Relaxed structures from a DFT study of P on Si's site next to interstitial O in SiO2 (P3221)

They can include metastable forms and reference structures, such as a clean host or a free molecule. Learned potentials proposed many of the starting structures, and made any amorphous part.

A periodic cell (O97PSi47, charge +1), relaxed in r2SCAN:
145
Lattice="-12.2978 4.2601 0 -2.4596 -12.7802 0 7.3787 4.2601 10.8319" pbc="T T T"
Si -6.085 -10.512 0.033
Si -8.537 -6.181 0.056
Si -8.548 2.257 0.055
O -4.62 -10.243 0.649
O -12.02 -6.017 0.634
O -2.153 -6.049 0.646
O -9.507 -1.795 0.634
O -4.532 -1.726 0.555
O -11.957 2.471 0.621
O -7.067 2.497 0.642
O -7.08 -5.949 0.698
O -6.975 -2.441 1.113
O -2.168 -11.018 1.181
O -4.623 -6.765 1.157
O -9.546 -6.734 1.194
O -11.971 -2.504 1.152
O -2.11 -2.488 1.162
O -4.61 1.779 1.215
O -9.506 1.781 1.266
Si -8.438 -2.286 1.74
Si -3.628 -10.766 1.816
Si -1.139 -6.566 1.786
Si -11.022 -6.51 1.8
Si -6.068 -6.513 1.824
Si -3.591 -2.249 1.761
Si -10.994 2.012 1.829
Si -6.082 2.008 1.826
O -8.83 -3.762 2.303
O -6.613 -7.903 2.435
O -1.64 -7.947 2.444
O -4.143 -3.633 2.385
O -6.612 0.616 2.448
O -1.691 0.622 2.435
O -11.548 -7.862 2.495
O 0.793 -3.645 2.482
O -10.906 -5.335 2.927
O -3.56 -1.148 2.944
O -3.557 -9.654 2.99
O -1.053 -5.466 2.986
O -5.965 -5.425 3.014
O -8.423 -1.219 2.965
O 1.314 -1.121 2.981
O -6.039 3.126 2.992
Si -9.797 -4.313 3.451
Si -7.536 -8.517 3.612
Si -2.595 -8.525 3.619
Si -0.159 -4.291 3.593
Si -5.035 -4.242 3.588
Si -7.529 -0.026 3.605
Si -2.616 -0.014 3.596
Si -10.027 4.26 3.639
O -10.598 -2.915 3.899
O -3.488 -7.336 4.246
O -5.978 -3.105 4.235
O -8.458 -7.354 4.253
O -8.506 1.079 4.262
O -3.538 1.126 4.261
O 1.331 1.126 4.3
O -1.045 -3.218 4.363
O 0.865 -4.987 4.747
O -4.067 -4.822 4.748
O -1.675 -0.677 4.731
O -1.672 -9.141 4.791
O -9.026 -4.845 4.75
O -6.594 -0.618 4.785
O -9.091 3.595 4.775
O -4.133 3.641 4.766
P 1.498 -6.313 5.132
Si -8.507 -6.242 5.419
Si -3.579 -6.211 5.398
Si -6.068 -2.005 5.411
Si -8.565 2.214 5.42
Si -3.614 2.256 5.412
Si -1.157 -2.016 5.452
Si 1.29 2.257 5.451
O 0.527 -7.262 5.935
O -9.547 -1.764 5.941
O -7.049 -5.996 6.051
O -2.112 -5.947 6.059
O -4.642 -1.771 6.113
O 0.296 -1.742 6.087
O -7.108 2.473 6.059
O -2.161 2.5 6.07
O 2.764 2.481 6.063
O -7.128 -2.532 6.527
O -4.58 -6.705 6.569
O 2.727 -2.57 6.578
O -2.171 -2.499 6.609
O -4.628 1.75 6.562
O 0.299 1.791 6.637
O -7.056 6.079 6.585
Si -6.05 -6.517 7.214
O 0.297 -6.484 7.154
Si -8.548 -2.272 7.209
Si 1.286 -2.281 7.247
Si -6.08 1.993 7.212
Si -1.18 1.985 7.246
Si 3.772 1.993 7.226
Si -3.626 -2.275 7.265
Si -1.355 -6.399 7.399
O 3.136 -7.872 7.82
O -1.694 0.578 7.846
O 3.293 0.582 7.842
O -4.106 4.865 7.832
O -1.882 -7.832 7.86
O -4.135 -3.67 7.893
O 0.696 -3.65 7.874
O -6.595 0.608 7.86
O 3.776 -5.359 8.299
O -6.009 -5.424 8.402
O -3.553 -1.173 8.442
O 1.407 -1.169 8.41
O -5.989 3.113 8.373
O -1.153 3.07 8.449
O 3.805 3.105 8.403
O -1.307 -5.292 8.555
Si 2.28 -8.528 9.043
Si -7.559 0.008 9.002
Si -2.623 0.002 9.037
Si 2.347 -0.007 9.014
Si -5.043 4.256 9.006
Si -5.081 -4.28 9.054
Si -0.214 -4.21 9.09
Si -0.243 4.244 9.066
O 3.811 -3.107 9.649
O -3.564 1.167 9.633
O 1.418 1.169 9.608
O -5.986 5.401 9.641
O 1.366 -7.405 9.737
O -6.034 -3.133 9.67
O -1.079 -3.017 9.715
O -1.175 5.356 9.761
O 5.749 3.641 10.145
O 0.823 3.676 10.133
O -4.164 -4.89 10.236
O 0.742 -4.889 10.196
O -6.659 -0.649 10.168
O 3.267 -0.601 10.204
O -1.696 -0.545 10.245
O -4.112 3.659 10.19
Si -6.104 -2.01 10.829
Si 3.761 -2.001 10.83
Si -3.595 2.265 10.814
Si 1.382 2.3 10.758
Si 6.256 2.257 10.805

A periodic cell (O97PSi47, net moment 1 μB), relaxed in r2SCAN:
145
Lattice="-12.2978 4.2601 0 -2.4596 -12.7802 0 7.3787 4.2601 10.8319" pbc="T T T"
Si -6.05 -1.986 0.007
Si -8.531 2.229 0.021
Si -1.184 -2.101 0.112
O -2.168 -6.201 0.4
O -4.602 -10.261 0.647
O -12.041 -5.917 0.606
O -4.58 -1.792 0.643
O -9.527 -1.745 0.634
O -7.079 -6.014 0.657
O -12.018 2.382 0.741
O -7.079 2.458 0.681
O -4.619 -6.768 1.141
O -9.573 -6.674 1.145
O -12.001 -2.48 1.14
O -4.597 1.75 1.146
O -2.154 -11.029 1.157
O -7.062 -2.467 1.171
O -9.535 1.684 1.167
O -2.164 -2.67 1.258
Si -1.215 -6.514 1.66
Si -3.606 -10.777 1.811
Si -6.073 -6.546 1.806
Si -11.036 -6.419 1.773
Si -3.624 -2.31 1.841
Si -8.521 -2.215 1.807
Si -6.045 1.966 1.82
Si -10.962 1.934 1.88
O -6.584 -7.945 2.424
O -1.678 -7.85 2.433
O -11.543 -7.813 2.402
O -4.208 -3.666 2.473
O -9.041 -3.591 2.469
O -6.509 0.572 2.486
O -1.68 0.631 2.463
O -1.305 -5.227 2.628
O 0.855 -3.687 2.616
O -10.978 -5.291 2.937
O -3.517 -9.654 2.968
O -6.018 -5.463 3.006
O -3.535 -1.16 2.974
O -8.463 -1.087 2.956
O 1.439 -1.143 2.975
O -5.986 3.089 2.979
Si -0.336 -4.308 3.525
Si -7.511 -8.542 3.607
Si -2.595 -8.493 3.596
Si -5.113 -4.293 3.645
Si -9.99 -4.209 3.614
Si -7.505 0.016 3.636
Si -2.613 -0.004 3.619
Si -9.958 4.305 3.587
O -8.441 -7.385 4.232
O -3.554 -7.369 4.239
O -1.193 -3.115 4.19
O -10.918 -3.008 4.241
O -8.38 1.235 4.224
O 1.391 1.171 4.245
O -6.056 -3.145 4.27
O -3.557 1.13 4.271
O 0.187 -5.271 4.707
O -9.085 -4.908 4.743
O -8.976 3.729 4.733
O -1.642 -9.097 4.757
O -4.165 -4.884 4.815
O -6.647 -0.653 4.837
O -1.673 -0.614 4.784
O -4.125 3.637 4.785
Si -8.526 -6.27 5.395
Si -3.63 -6.278 5.425
P 1.351 -6.205 5.418
Si -6.075 -2.034 5.444
Si -1.165 -2.023 5.381
Si -8.474 2.345 5.394
Si -3.608 2.254 5.433
Si 1.336 2.297 5.402
O 2.184 -4.886 5.454
O -7.074 -5.997 6.047
O -4.595 -1.797 6.044
O 0.331 -1.847 5.954
O -7.016 2.568 6.045
O -2.168 -6.05 6.062
O -2.141 2.513 6.052
O 2.79 2.553 6.054
O -9.594 -2.582 6.15
O -4.629 -6.804 6.578
O 0.383 -6.71 6.567
O -7.006 -2.578 6.645
O -2.127 -2.508 6.586
O 2.816 -2.367 6.574
O -4.598 1.753 6.611
O 0.333 1.787 6.56
O -7.06 6.005 6.563
Si -6.084 -6.521 7.216
Si -1.115 -6.485 7.196
Si -3.59 -2.269 7.223
Si 1.327 -2.223 7.171
Si -6.07 2.006 7.227
Si -1.123 2.025 7.207
Si 3.792 2.03 7.215
Si -8.471 -2.492 7.304
O -6.66 0.629 7.828
O -1.65 0.645 7.848
O -1.577 -7.874 7.874
O -4.09 -3.647 7.897
O 0.84 -3.585 7.882
O 3.24 0.661 7.855
O -4.184 4.888 7.851
O 3.736 -5.419 8.213
O -8.724 -3.795 8.212
O -1.041 -5.349 8.334
O 1.297 -1.052 8.287
O -5.972 -5.415 8.386
O -3.526 -1.123 8.362
O -6.008 3.099 8.414
O -1.025 3.15 8.362
O 3.908 3.145 8.377
Si -7.642 -0.038 8.926
Si -5.043 -4.275 9.043
Si -0.114 -4.22 9.017
Si -2.59 0.024 9.004
Si 2.274 0.025 8.982
Si -5.086 4.264 9.035
Si -0.085 4.284 9.017
Si 2.378 -8.579 9.162
O 3.652 -3.202 9.561
O -3.531 1.165 9.647
O -1.044 5.415 9.649
O 1.434 -7.365 9.653
O -5.985 -3.131 9.671
O -1.075 -3.104 9.677
O 1.365 1.165 9.665
O -6.028 5.396 9.695
O -6.73 -0.669 10.107
O 3.185 -0.672 10.119
O -4.14 -4.9 10.231
O 0.794 -4.873 10.183
O -1.645 -0.584 10.164
O -4.121 3.669 10.189
O 0.834 3.669 10.197
O 5.573 3.553 10.44
Si 3.69 -2.077 10.722
Si 1.326 -6.252 10.823
Si -6.11 -1.987 10.799
Si -1.154 -1.968 10.825
Si -3.604 2.277 10.818

A periodic cell (O97PSi47, charge -1), relaxed in r2SCAN:
145
Lattice="-12.2978 4.2601 0 -2.4596 -12.7802 0 7.3787 4.2601 10.8319" pbc="T T T"
Si -6.265 -10.519 0.037
Si -3.588 -6.29 0.034
O -11.701 -6.249 0.043
Si -6.064 -1.974 0.032
Si -1.159 -1.999 0.013
Si -8.568 2.256 0.001
Si -8.683 -6.242 0.051
P -13.378 -6.331 0.159
O -2.709 -10.853 0.45
O -7.145 -6.071 0.57
O -9.514 -1.708 0.637
O -2.183 -5.92 0.734
O -4.602 -1.712 0.657
O -12.01 2.509 0.671
O -7.161 2.558 0.71
O -5.028 -10.098 0.947
O -4.835 1.525 1.039
O -4.669 -6.763 1.135
O -11.991 -2.419 1.118
O -9.573 1.697 1.129
O -2.157 -2.55 1.157
O -7.068 -2.435 1.211
O -9.614 -6.629 1.282
Si -3.733 -10.731 1.671
Si -11.273 -6.493 1.677
Si -6.148 -6.532 1.745
O -13.106 -6.411 1.713
Si -1.128 -6.477 1.823
Si -8.557 -2.267 1.815
Si -3.605 -2.264 1.801
Si -6.175 1.933 1.819
Si -10.99 2.008 1.821
O -1.644 0.61 2.349
O -6.664 -7.894 2.431
O -1.642 -7.87 2.42
O -9.081 -3.671 2.386
O -4.172 -3.646 2.399
O -11.329 -7.936 2.523
O 0.787 -3.629 2.477
O -6.773 0.582 2.454
O -11.123 -5.266 2.802
O -3.401 -9.743 2.903
O -6.07 -5.394 2.896
O -1.026 -5.422 3.038
O -8.554 -1.215 3.045
O -3.49 -1.165 2.976
O 1.442 -1.13 2.965
O -5.934 2.999 3.002
Si -10.07 -4.298 3.511
Si -7.522 -8.572 3.612
Si -2.537 -8.569 3.561
Si -5.101 -4.292 3.551
Si -2.537 0.005 3.554
Si -9.881 4.254 3.618
Si -0.107 -4.259 3.66
Si -7.625 -0.055 3.662
O -3.542 -7.474 4.216
O -6.017 -3.153 4.229
O -3.48 1.136 4.213
O -8.488 -7.513 4.337
O -10.853 -3.092 4.273
O -1.08 -3.138 4.286
O 1.462 1.084 4.332
O -8.554 1.055 4.358
O -9.146 -5.003 4.643
O -1.605 -9.146 4.745
O -4.137 -4.945 4.669
O -1.597 -0.605 4.724
O -4.05 3.634 4.737
O 0.858 -4.849 4.815
O -6.617 -0.655 4.773
O -9.017 3.578 4.821
Si -3.615 -6.317 5.337
Si -8.558 -6.296 5.389
Si 1.368 -6.25 5.445
Si -6.066 -2.036 5.392
Si -1.136 -1.986 5.416
Si -3.551 2.249 5.383
Si 1.378 2.264 5.412
Si -8.549 2.203 5.497
O -2.15 -6.072 5.966
O -7.087 -5.973 5.989
O -4.596 -1.779 5.988
O -2.092 2.482 6.024
O 0.324 -1.781 6.059
O -7.069 2.388 6.111
O 2.825 2.555 6.064
O -9.498 -1.738 6.158
O -4.624 -6.736 6.528
O -4.564 1.761 6.546
O 0.322 -6.723 6.588
O -7.034 -2.55 6.577
O -2.153 -2.456 6.581
O 0.378 1.81 6.604
O -7.04 6.059 6.638
O 2.757 -2.515 6.692
Si -1.164 -6.499 7.172
Si -6.078 -6.444 7.166
Si -3.616 -2.183 7.209
Si -6.002 1.969 7.247
Si -1.096 2.021 7.21
Si -8.459 -2.273 7.28
Si 1.276 -2.249 7.275
Si 3.789 2.049 7.253
O -4.137 4.96 7.83
O -1.645 -7.879 7.853
O -8.999 -3.661 7.895
O -4.16 -3.509 7.936
O -1.595 0.65 7.879
O 3.241 0.673 7.89
O 0.714 -3.585 7.976
O -6.442 0.595 7.963
O -5.998 -5.307 8.31
O -1.203 -5.333 8.289
O -3.566 -0.972 8.255
O 1.327 -1.073 8.375
O -5.938 3.136 8.366
O -1.079 3.161 8.355
O 3.829 3.174 8.414
O 4.024 -5.453 8.465
Si 2.314 0.009 9.035
Si -2.601 0.066 9.009
Si -5.041 4.315 9
Si -0.126 4.279 9.01
Si 2.333 -8.483 9.061
Si -5.085 -4.199 9.063
Si -0.325 -4.213 9.051
Si -7.321 -0.081 9.142
O -3.514 1.253 9.614
O -6.002 5.435 9.649
O 1.455 -7.279 9.664
O -1.29 -3.096 9.684
O 1.4 1.125 9.748
O -1.055 5.415 9.661
O -6.1 -3.19 9.82
O 4.016 -3.237 9.819
O 3.277 -0.701 10.115
O -4.17 -4.903 10.178
O 0.511 -4.906 10.243
O -6.27 -0.669 10.243
O -1.715 -0.577 10.184
O 0.802 3.642 10.167
O 5.666 3.643 10.243
O -4.089 3.736 10.172
Si -3.588 2.338 10.804
